Relaxed structures from a DFT study of gaseous GaFBr2; name: dibromofluorogallium

They can include metastable forms and fragments. An ion may have rearranged or come apart. Learned potentials proposed many of the starting structures.

The neutral form of GaFBr2 (2 Br, 1 F and 1 Ga atoms, singlet), relaxed in ωB97X-D3(BJ):
4
pbc="F F F"
Ga 0.023 -0.055 -0.067
F 0.486 -1.117 -1.366
Br 0.018 2.15 -0.466
Br -0.528 -0.977 1.899

The cation of GaFBr2 (2 Br, 1 F and 1 Ga atoms, charge +1, doublet), relaxed in ωB97X-D3(BJ):
4
pbc="F F F"
Ga 0.401 -0.162 0.083
F 1.936 -0.8 0.398
Br -1.259 0.97 1.172
Br -1.078 -0.009 -1.653

The anion of GaFBr2 (2 Br, 1 F and 1 Ga atoms, charge -1, doublet), relaxed in ωB97X-D3(BJ):
4
pbc="F F F"
Ga 0.551 0.122 0.275
F 1.089 -0.973 -1.066
Br -0.579 1.973 -0.78
Br -1.061 -1.123 1.571
